Relaxed structures: In0.125Ga0.875Sb/In0.3125Al0.6875As0.75Sb0.25 on GaSb(001)

Each layer is strained to the substrate's lattice, and an alloy is one quasirandom cell.

A superlattice of the two layers (Al15As18Ga20In13Sb30), relaxed in r2SCAN:
96
Lattice="8.6394 0 0 0 8.6394 0 0 0 35.7593" pbc="T T T"
In 0.048 0.076 0.828
Ga 0.01 4.275 0.816
Ga 4.32 4.351 0.804
Ga 4.289 8.613 0.776
Sb 6.481 4.382 2.306
Sb 6.385 8.559 2.349
Sb 2.168 4.324 2.362
Sb 2.269 8.638 2.465
Ga 2.203 2.186 3.936
Ga 2.174 6.453 3.937
Ga 6.469 6.46 3.915
In 6.446 2.162 3.951
Sb 8.637 6.477 5.449
Sb 0.093 2.155 5.516
Sb 4.326 6.459 5.47
Sb 4.232 2.167 5.587
Ga 0.016 4.33 7.01
Ga 4.309 4.342 7.032
Ga 0.018 8.621 7.011
Ga 4.304 8.605 7.03
Sb 2.17 4.333 8.545
Sb 6.473 4.318 8.518
Sb 6.486 8.632 8.535
Sb 2.156 8.617 8.561
Ga 2.176 2.165 10.059
Ga 6.465 2.168 10.051
Ga 2.173 6.466 10.068
Ga 6.466 6.462 10.057
Sb 8.637 2.233 11.548
Sb 0.009 6.395 11.535
Sb 4.325 2.143 11.613
Sb 4.309 6.485 11.602
Ga 0.026 4.325 13.14
Ga 4.303 4.322 13.113
In 0.003 8.624 13.168
Ga 4.314 8.625 13.163
Sb 6.471 4.39 14.6
Sb 2.179 4.305 14.692
Sb 2.247 0.006 14.788
Sb 6.388 8.54 14.763
Ga 2.196 6.453 16.243
Ga 2.192 2.176 16.286
In 6.461 2.204 16.296
Ga 6.437 6.404 16.286
Sb 0.017 6.375 17.732
Sb 4.294 6.437 17.843
Sb 0.098 2.235 17.872
Sb 4.233 2.167 17.93
Al 4.202 4.319 19.436
Al 0.12 4.351 19.441
Al 4.307 8.608 19.395
In 8.621 8.578 19.434
As 2.172 4.316 20.84
As 6.331 8.548 20.824
As 2.277 8.621 20.769
Sb 6.467 4.391 20.856
In 2.204 2.098 22.336
In 2.283 6.514 22.315
Al 6.327 6.608 22.334
In 6.437 2.034 22.39
As 0.013 1.986 23.823
Sb 8.549 6.63 23.761
As 4.309 2.121 23.948
As 4.406 6.539 23.893
Al 4.341 4.335 25.114
In 8.624 4.234 25.169
Al 4.328 0.01 25.311
Al 0.002 0.08 25.374
As 2.175 0.018 26.654
As 6.472 0.029 26.685
Sb 2.269 4.327 26.727
Sb 6.372 4.315 26.76
Al 2.2 2.036 28.104
Al 6.444 2.05 28.131
Al 2.184 6.627 28.08
Al 6.455 6.612 28.104
As 0.015 6.459 29.331
As 0.005 2.194 29.354
As 4.304 6.573 29.432
As 4.318 2.08 29.452
Al 4.24 4.319 30.612
Al 0.078 4.337 30.651
Al 4.32 0.011 30.847
In 8.614 8.632 30.864
As 2.187 4.302 31.97
Sb 6.446 4.408 32.086
As 2.266 0.039 32.188
As 6.348 8.582 32.283
In 2.285 6.431 33.533
In 6.433 2.15 33.742
In 2.208 2.231 33.651
Al 6.328 6.546 33.665
Sb 8.588 6.408 35.039
As 0.025 2.269 35.15
As 4.361 6.469 35.165
As 4.295 2.179 35.285
